Relaxed crystal structures

SrCa4Si2 (P4/nmm), relaxed in r2SCAN:
{"group": "P4/nmm", "origin": 2, "cell": {"a": 4.748, "c": 20.313}, "sites": [["Sr", "2c", 0.25, 0.25, 0.0654], ["Ca", "2c", 0.25, 0.25, 0.452], ["Ca", "2c", 0.25, 0.25, 0.8249], ["Ca", "4f", 0.75, 0.25, 0.3126], ["Si", "2c", 0.25, 0.25, 0.2207], ["Si", "2c", 0.25, 0.25, 0.5972]]}

SrCa4Si2 (C2/c), relaxed in r2SCAN:
{"group": "C2/c", "cell": {"a": 16.454, "b": 6.808, "c": 8.144, "beta": 96.75}, "sites": [["Ca", "8f", 0.0872, 0.1141, 0.4149], ["Ca", "8f", 0.2202, 0.5638, 0.3317], ["Sr", "4e", 0, 0.5886, 0.25], ["Si", "8f", 0.1134, 0.2802, 0.0868]]}

SrCa4Si2 (Pbam), relaxed in r2SCAN:
{"group": "Pbam", "cell": {"a": 12.734, "b": 7.73, "c": 4.532}, "sites": [["Si", "4h", 0.3243, 0.0541, 0.5], ["Sr", "2c", 0, 0.5, 0], ["Ca", "4g", 0.2938, 0.3375, 0], ["Ca", "4h", 0.098, 0.1755, 0.5]]}

Ca5Si2 (Pbam), relaxed in r2SCAN:
{"group": "Pbam", "cell": {"a": 11.908, "b": 7.689, "c": 4.573}, "sites": [["Si", "4h", 0.3342, 0.0875, 0.5], ["Ca", "2c", 0, 0.5, 0], ["Ca", "4g", 0.297, 0.3635, 0], ["Ca", "4h", 0.0854, 0.2062, 0.5]]}

SrCa4Si2 (Pnma), relaxed in r2SCAN:
{"group": "Pnma", "cell": {"a": 11.946, "b": 9.238, "c": 7.97}, "sites": [["Si", "8d", 0.1654, 0.9987, 0.0772], ["Ca", "8d", 0.4158, 0.0009, 0.2082], ["Sr", "4c", 0.1979, 0.25, 0.3614], ["Ca", "4c", 0.5003, 0.25, 0.5048], ["Ca", "4c", 0.3001, 0.25, 0.859]]}

SrCa4Si2 (Cm), relaxed in r2SCAN:
{"group": "Cm", "cell": {"a": 112.285, "b": 4.861, "c": 7.935, "beta": 88.04}, "sites": [["Ca", "2a", 0.9941, 0, 0.984], ["Ca", "2a", 0.0017, 0, 0.5219], ["Si", "2a", 0.0079, 0.5, 0.7931], ["Ca", "2a", 0.0117, 0.5, 0.1833], ["Ca", "2a", 0.0238, 0, 0.8717], ["Si", "2a", 0.026, 0, 0.2609], ["Sr", "2a", 0.0317, 0.5, 0.5393], ["Sr", "2a", 0.0439, 0.5, 1.037], ["Si", "2a", 0.0498, 0, 0.7518], ["Ca", "2a", 0.0524, 0, 0.3635], ["Ca", "2a", 0.0643, 0.5, 0.6541], ["Si", "2a", 0.0668, 0.5, 0.2688], ["Ca", "2a", 0.0723, 0, 0.9776], ["Ca", "2a", 0.0842, 0, 0.4721], ["Si", "2a", 0.0896, 0.5, 0.7577], ["Ca", "2a", 0.092, 0.5, 0.1419], ["Ca", "2a", 0.104, 0, 0.8381], ["Si", "2a", 0.1066, 0, 0.2247], ["Sr", "2a", 0.1127, 0.5, 0.5027], ["Sr", "2a", 0.1242, 0.5, 0.9971], ["Si", "2a", 0.1304, 0, 0.7132], ["Ca", "2a", 0.133, 0, 0.3241], ["Ca", "2a", 0.145, 0.5, 0.6163], ["Si", "2a", 0.1473, 0.5, 0.2298], ["Ca", "2a", 0.1528, 0, 0.939], ["Ca", "2a", 0.1647, 0, 0.4334], ["Si", "2a", 0.1702, 0.5, 0.7188], ["Ca", "2a", 0.1725, 0.5, 0.1031], ["Ca", "2a", 0.1845, 0, 0.7993], ["Si", "2a", 0.1871, 0, 0.1859], ["Sr", "2a", 0.1933, 0.5, 0.4638], ["Sr", "2a", 0.2048, 0.5, 0.9582], ["Si", "2a", 0.2109, 0, 0.6744], ["Ca", "2a", 0.2136, 0, 0.2852], ["Ca", "2a", 0.2255, 0.5, 0.5774], ["Si", "2a", 0.2279, 0.5, 0.191], ["Ca", "2a", 0.2333, 0, 0.9002], ["Ca", "2a", 0.2453, 0, 0.3944], ["Si", "2a", 0.2508, 0.5, 0.6799], ["Ca", "2a", 0.2531, 0.5, 0.0641], ["Ca", "2a", 0.2651, 0, 0.7603], ["Si", "2a", 0.2677, 0, 0.1469], ["Sr", "2a", 0.2738, 0.5, 0.4249], ["Sr", "2a", 0.2853, 0.5, 0.9194], ["Si", "2a", 0.2915, 0, 0.6354], ["Ca", "2a", 0.2941, 0, 0.2462], ["Ca", "2a", 0.3061, 0.5, 0.5385], ["Si", "2a", 0.3085, 0.5, 0.1519], ["Ca", "2a", 0.3139, 0, 0.8612], ["Ca", "2a", 0.3258, 0, 0.3551], ["Si", "2a", 0.3313, 0.5, 0.641], ["Ca", "2a", 0.3337, 0.5, 1.024], ["Ca", "2a", 0.3457, 0, 0.7218], ["Si", "2a", 0.3483, 0, 0.1075], ["Sr", "2a", 0.3542, 0.5, 0.387], ["Sr", "2a", 0.3664, 0.5, 0.8774], ["Si", "2a", 0.3721, 0, 0.5934], ["Ca", "2a", 0.3743, 0, 0.2023], ["Ca", "2a", 0.3864, 0.5, 0.5019], ["Si", "2a", 0.3901, 0.5, 0.108], ["Ca", "2a", 0.3962, 0, 0.8298], ["Ca", "2a", 0.404, 0, 0.2827], ["Ca", "2a", 0.4187, 0.5, 1.0281], ["Ca", "2a", 0.4213, 0.5, 0.5463], ["Ca", "2a", 0.4393, 0, 0.7824], ["Ca", "2a", 0.4395, 0, 0.2726], ["Ca", "2a", 0.4584, 0.5, 0.5222], ["Ca", "2a", 0.4586, 0.5, 1.0095], ["Ca", "2a", 0.4793, 0, 0.7445], ["Ca", "2a", 0.4765, 0, 0.264]]}

SrCa4Si2 (I4/mmm), relaxed in r2SCAN:
{"group": "I4/mmm", "cell": {"a": 5.033, "c": 209.319}, "sites": [["Sr", "2a", 0, 0, 0], ["Sr", "4e", 0, 0, 0.489], ["Sr", "4e", 0, 0, 0.0222], ["Sr", "4e", 0, 0, 0.4667], ["Sr", "4e", 0, 0, 0.0443], ["Sr", "4e", 0, 0, 0.4444], ["Ca", "4e", 0, 0, 0.0657], ["Si", "4e", 0, 0, 0.4295], ["Ca", "8g", 0, 0.5, 0.0789], ["Ca", "8g", 0, 0.5, 0.0958], ["Ca", "8g", 0, 0.5, 0.1129], ["Ca", "8g", 0, 0.5, 0.1301], ["Ca", "8g", 0, 0.5, 0.1472], ["Ca", "8g", 0, 0.5, 0.1643], ["Ca", "8g", 0, 0.5, 0.1815], ["Ca", "8g", 0, 0.5, 0.1986], ["Ca", "8g", 0, 0.5, 0.2157], ["Ca", "8g", 0, 0.5, 0.2329], ["Ca", "4d", 0, 0.5, 0.25], ["Si", "4e", 0, 0, 0.0872], ["Si", "4e", 0, 0, 0.3957], ["Si", "4e", 0, 0, 0.1215], ["Si", "4e", 0, 0, 0.3614], ["Si", "4e", 0, 0, 0.1557], ["Si", "4e", 0, 0, 0.3271], ["Si", "4e", 0, 0, 0.19], ["Si", "4e", 0, 0, 0.2928], ["Si", "4e", 0, 0, 0.2243], ["Si", "4e", 0, 0, 0.2586]]}

SrCa4Si2 (Pmc21), relaxed in r2SCAN:
{"group": "Pmc2_1", "cell": {"a": 4.771, "b": 47.283, "c": 7.801}, "sites": [["Ca", "2a", 0, 0.0143, 0.481], ["Si", "2b", 0.5, 0.0273, 0.7577], ["Ca", "2b", 0.5, 0.0334, 0.1523], ["Ca", "2a", 0, 0.0617, 0.8518], ["Si", "2a", 0, 0.0677, 0.2464], ["Ca", "2b", 0.5, 0.0807, 0.5231], ["Ca", "2b", 0.5, 0.1094, 0.0231], ["Si", "2a", 0, 0.1224, 0.7464], ["Ca", "2a", 0, 0.1285, 0.3517], ["Ca", "2b", 0.5, 0.1567, 0.6524], ["Si", "2b", 0.5, 0.1628, 0.2578], ["Ca", "2a", 0, 0.1758, 0.981], ["Ca", "2a", 0, 0.2044, 0.4808], ["Si", "2b", 0.5, 0.2175, 0.7577], ["Ca", "2b", 0.5, 0.2236, 0.1514], ["Ca", "2a", 0, 0.2519, 0.8521], ["Si", "2a", 0, 0.2578, 0.2464], ["Ca", "2b", 0.5, 0.2706, 0.5236], ["Ca", "2b", 0.5, 0.3003, 0.0214], ["Si", "2a", 0, 0.3128, 0.745], ["Ca", "2a", 0, 0.3181, 0.3471], ["Ca", "2b", 0.5, 0.3462, 0.6566], ["Si", "2b", 0.5, 0.3549, 0.252], ["Ca", "2a", 0, 0.3691, 0.9913], ["Sr", "2a", 0, 0.3917, 0.4518], ["Sr", "2b", 0.5, 0.4361, 0.1899], ["Sr", "2b", 0.5, 0.4408, 0.72], ["Sr", "2a", 0, 0.4963, 0.4497]]}

SrCa4Si2 (I-4m2), relaxed in r2SCAN:
{"group": "I-4m2", "cell": {"a": 5.061, "c": 207.63}, "sites": [["Sr", "2a", 0, 0, 0], ["Sr", "4e", 0, 0, 0.4889], ["Sr", "4e", 0, 0, 0.0222], ["Sr", "4e", 0, 0, 0.467], ["Sr", "4e", 0, 0, 0.0437], ["Sr", "4f", 0, 0.5, 0.0595], ["Ca", "4f", 0, 0.5, 0.9392], ["Si", "4e", 0, 0, 0.4311], ["Ca", "4f", 0, 0.5, 0.0775], ["Ca", "4f", 0, 0.5, 0.9223], ["Ca", "4f", 0, 0.5, 0.0948], ["Ca", "4f", 0, 0.5, 0.9051], ["Ca", "4f", 0, 0.5, 0.112], ["Ca", "4f", 0, 0.5, 0.8879], ["Ca", "4f", 0, 0.5, 0.1293], ["Ca", "4f", 0, 0.5, 0.8707], ["Ca", "4f", 0, 0.5, 0.1465], ["Ca", "4f", 0, 0.5, 0.8535], ["Ca", "4f", 0, 0.5, 0.1638], ["Ca", "4f", 0, 0.5, 0.8362], ["Ca", "4f", 0, 0.5, 0.181], ["Ca", "4f", 0, 0.5, 0.819], ["Ca", "4f", 0, 0.5, 0.1983], ["Ca", "4f", 0, 0.5, 0.8017], ["Ca", "4f", 0, 0.5, 0.2155], ["Ca", "4f", 0, 0.5, 0.7845], ["Ca", "4f", 0, 0.5, 0.2328], ["Ca", "4f", 0, 0.5, 0.7672], ["Ca", "2c", 0, 0.5, 0.25], ["Ca", "2d", 0, 0.5, 0.75], ["Si", "4e", 0, 0, 0.0861], ["Si", "4e", 0, 0, 0.3966], ["Si", "4e", 0, 0, 0.1206], ["Si", "4e", 0, 0, 0.3621], ["Si", "4e", 0, 0, 0.1551], ["Si", "4e", 0, 0, 0.3276], ["Si", "4e", 0, 0, 0.1896], ["Si", "4e", 0, 0, 0.2931], ["Si", "4e", 0, 0, 0.2241], ["Si", "4e", 0, 0, 0.2586]]}

SrCa4Si2 (P21/m), relaxed in r2SCAN:
{"group": "P2_1/m", "cell": {"a": 9.094, "b": 4.831, "c": 19.959, "beta": 90.77}, "sites": [["Sr", "2e", 0.1368, 0.25, 0.4185], ["Sr", "2e", 0.327, 0.25, 0.2061], ["Ca", "2e", 0.1772, 0.25, 0.0077], ["Ca", "2e", 0.1842, 0.25, 0.6363], ["Ca", "2e", 0.3209, 0.25, 0.8155], ["Ca", "2e", 0.5709, 0.25, 0.6613], ["Ca", "2e", 0.5761, 0.25, 0.0575], ["Ca", "2e", 0.6141, 0.25, 0.4551], ["Ca", "2e", 0.9232, 0.25, 0.8668], ["Ca", "2e", 0.9351, 0.25, 0.2494], ["Si", "2e", 0.6019, 0.25, 0.9061], ["Si", "2e", 0.6235, 0.25, 0.2983], ["Si", "2e", 0.8904, 0.25, 0.71], ["Si", "2e", 0.897, 0.25, 0.097]]}
